Relaxed surfaces of Au2SbS2 (C2/m)

Miller indices refer to the conventional cell with roughly a = 7.1 Å, b = 14.6 Å, c = 5.2 Å, beta = 96.9°. A slab's termination, or an adsorbate's site, needn't be the most stable one. Unless it was free, the lattice is the bulk crystal's, which may come from another functional.

A (100) slab (16 Au, 16 S and 8 Sb atoms), relaxed in r2SCAN+rVV10:
40
Lattice="5.1252 0 0 0 14.5452 0 0 0 27.8585" pbc="T T F"
S 3.351 8.963 7.055
S 3.51 5.063 7.538
Sb 4.969 6.972 7.564
Au 4.668 10.243 8.463
Au 2.094 9.091 9.038
Au 2.262 5.334 9.444
S 3.283 1.943 10.287
S 3.46 12.766 10.349
Sb 4.337 7.302 10.355
Sb 5.009 0.181 10.792
Au 4.64 3.732 10.825
Au 4.94 11.062 10.954
S 1.003 9.074 11.096
S 0.827 5.575 11.254
Au 2.026 2.049 12.24
Au 2.105 12.738 12.234
Sb 4.209 0.155 13.526
S 3.142 5.629 13.732
S 3.167 9.222 13.677
Au 4.544 11.058 13.886
Au 4.504 3.785 13.973
S 0.78 12.902 14.126
S 0.755 1.949 14.182
Sb 4.839 7.428 14.332
Au 1.818 5.466 15.625
Au 1.897 9.322 15.619
S 3.096 12.848 16.605
S 2.92 1.802 16.762
Au 4.108 3.789 16.904
Au 4.408 11.005 17.034
Sb 4.039 7.453 17.067
Sb 4.711 0.029 17.503
S 0.463 5.493 17.51
S 0.64 9.216 17.572
Au 1.661 12.607 18.415
Au 1.829 1.818 18.821
Au 4.38 2.971 19.395
S 0.412 12.336 20.321
Sb 4.079 14.245 20.294
S 0.572 1.69 20.804

A (100) slab (24 Au, 24 S and 12 Sb atoms), relaxed in r2SCAN+rVV10 with the first 18 atoms held:
60
Lattice="5.1252 0 0 0 14.5452 0 0 0 34.3535" pbc="T T F"
S 0.783 1.823 14.223
Sb 4.812 7.273 14.191
S 0.783 12.722 14.223
Au 1.841 5.344 15.553
Au 1.841 9.201 15.553
S 2.899 1.823 16.883
Sb 3.995 7.273 16.915
S 2.899 12.722 16.883
Au 4.283 3.636 17.177
Au 4.283 10.909 17.177
Sb 4.571 0 17.439
S 0.543 5.449 17.471
S 0.543 9.096 17.471
Au 1.601 1.928 18.801
Au 1.601 12.617 18.801
S 2.658 5.449 20.13
S 2.658 9.096 20.13
Sb 3.755 0 20.162
S 3.365 8.857 7.03
S 3.541 4.934 7.442
Sb 4.985 6.854 7.504
Au 4.68 10.105 8.468
Au 2.104 8.952 9.011
Au 2.282 5.173 9.345
S 3.286 1.744 10.314
Sb 4.348 7.127 10.298
S 3.45 12.594 10.436
Au 4.644 3.552 10.767
Sb 5.008 0 10.888
Au 4.938 10.88 10.98
S 1.01 8.897 11.067
S 0.844 5.392 11.153
Au 2.041 1.885 12.273
Au 2.102 12.556 12.326
Sb 4.238 0.013 13.636
S 3.138 5.45 13.64
S 3.139 9.094 13.636
Au 4.53 10.903 13.937
Au 4.523 3.638 13.955
Au 4.036 3.63 20.417
Au 4.044 10.911 20.398
S 0.303 1.822 20.717
Sb 4.329 7.285 20.718
S 0.303 12.723 20.714
Au 1.34 5.284 22.028
Au 1.401 9.157 22.08
S 2.597 12.665 23.2
S 2.432 1.624 23.287
Au 3.629 3.608 23.374
Sb 3.559 7.272 23.465
Au 3.923 10.824 23.587
S 5.117 5.322 23.918
S 0.155 9.017 24.039
Sb 4.219 14.4 24.056
Au 1.16 12.445 25.008
Au 1.338 1.68 25.342
Au 3.887 2.833 25.886
Sb 3.582 14.126 26.85
S 5.026 12.207 26.912
S 0.077 1.584 27.324
